Relaxed surfaces of NaTeBO5 (Pna21)

Miller indices refer to the conventional cell with roughly a = 12.2 Å, b = 6.0 Å, c = 10.1 Å. A slab's termination, or an adsorbate's site, needn't be the most stable one. Unless it was free, the lattice is the bulk crystal's, which may come from another functional.

A (110) slab (16 B, 16 Na, 80 O and 16 Te atoms), relaxed in r2SCAN with the first 54 atoms held:
128
Lattice="10.1874 0 0 0 13.5223 0 0 0 26.4462" pbc="T T F"
Te 4.973 2.687 11.146
Te 4.973 9.452 11.139
Na 4.496 6.312 11.32
B 7.485 7.717 11.4
Na 7.096 13 11.409
B 2.391 1.1 11.471
O 8.986 4.145 11.597
O 9.78 12.966 11.643
O 6.332 3.952 11.71
O 0.111 6.262 11.651
O 7.393 6.28 11.668
O 1.057 10.969 11.656
O 3.714 4.039 11.824
O 6.332 10.67 11.799
O 3.714 10.812 11.799
O 2.576 13.206 11.754
O 1.057 4.021 12.035
O 8.986 10.697 12.021
B 10.091 4.931 12.221
B 10.091 11.67 12.265
Na 9.59 2.019 12.537
Na 2.003 8.754 12.649
O 7.669 8.354 12.696
O 2.3 1.762 12.775
O 5.205 1.786 12.779
O 4.687 8.589 12.818
Te 2.483 3.63 13.249
Te 7.577 10.184 13.197
O 9.78 5.226 13.628
O 0.111 12.028 13.668
O 7.393 12.053 13.672
Na 7.096 5.061 13.797
O 2.576 5.46 13.75
Na 4.496 11.796 13.909
B 4.997 2.145 14.181
B 4.997 8.884 14.226
O 3.893 3.118 14.425
O 6.151 9.793 14.411
O 8.807 3.002 14.647
O 1.238 3.145 14.647
O 8.807 9.775 14.623
O 7.669 0.608 14.692
O 1.238 9.862 14.736
O 4.687 0.848 14.804
O 6.151 2.846 14.79
O 2.3 7.535 14.778
O 5.205 7.553 14.795
O 3.893 9.669 14.849
Na 2.003 0.815 15.038
B 2.391 6.098 15.047
B 7.485 12.714 14.975
Na 9.59 7.503 15.127
Te 10.066 4.363 15.308
Te 10.066 11.128 15.3
O 2.183 5.805 6.304
O 5.421 11.901 7.767
Te 2.181 6.418 7.96
O 0.303 7.204 8.059
Na 4.72 0.474 8.336
Na 5.379 7.969 8.349
O 2.806 8.135 8.336
O 10.076 1.363 8.45
O 4.076 5.806 8.43
B 4.885 11.437 8.828
B 4.933 4.927 9.055
O 8.876 5.568 9.291
O 1.294 12.497 9.32
O 8.687 12.511 9.299
O 7.65 3.24 9.414
O 4.651 3.653 9.425
O 6.14 5.544 9.403
O 5.202 10.12 9.364
Na 0.79 3.189 9.503
O 1.538 5.575 9.524
O 2.392 10.153 9.464
O 4.02 12.262 9.623
B 2.456 8.77 9.684
Na 9.431 10.425 9.73
Te 9.984 0.176 9.818
Te 10.119 6.937 9.928
B 7.518 2.018 10.073
O 6.197 1.525 10.21
O 1.191 8.293 10.331
O 8.643 8.052 10.378
Te 7.605 4.806 10.484
O 3.549 1.599 10.59
O 3.542 8.289 10.592
Te 2.455 11.726 10.592
O 1.146 1.366 10.748
O 8.475 1.365 10.701
O 6.247 8.107 10.67
O 3.381 12.45 15.745
O 6.239 12.448 15.698
O 1.153 5.708 15.777
Te 7.549 2.089 15.854
O 8.636 5.526 15.854
O 8.642 12.215 15.856
Te 2.512 9.009 15.962
O 6.285 5.522 16.115
O 3.549 5.763 16.068
O 1.104 12.289 16.236
B 2.424 11.797 16.373
Te 5.025 6.878 16.518
Te 4.89 0.116 16.628
Na 4.338 3.39 16.717
O 9.114 1.553 16.824
B 7.549 5.044 16.762
O 6.632 8.239 16.922
Na 5.883 10.625 16.943
O 7.486 3.661 16.983
O 1.046 8.27 17.044
O 9.745 10.162 17.021
O 2.556 10.575 17.032
O 3.594 1.303 17.147
O 6.387 1.318 17.126
O 0.108 3.695 17.082
O 3.783 8.246 17.156
B 10.027 8.887 17.391
B 9.979 2.377 17.618
O 9.169 8.009 18.016
O 4.983 12.452 17.996
O 7.899 5.679 18.11
Na 0.285 5.845 18.097
Na 9.814 13.34 18.11
O 5.397 6.611 18.387
Te 7.275 7.397 18.486
O 0.327 1.913 18.68
O 7.276 8.009 20.142
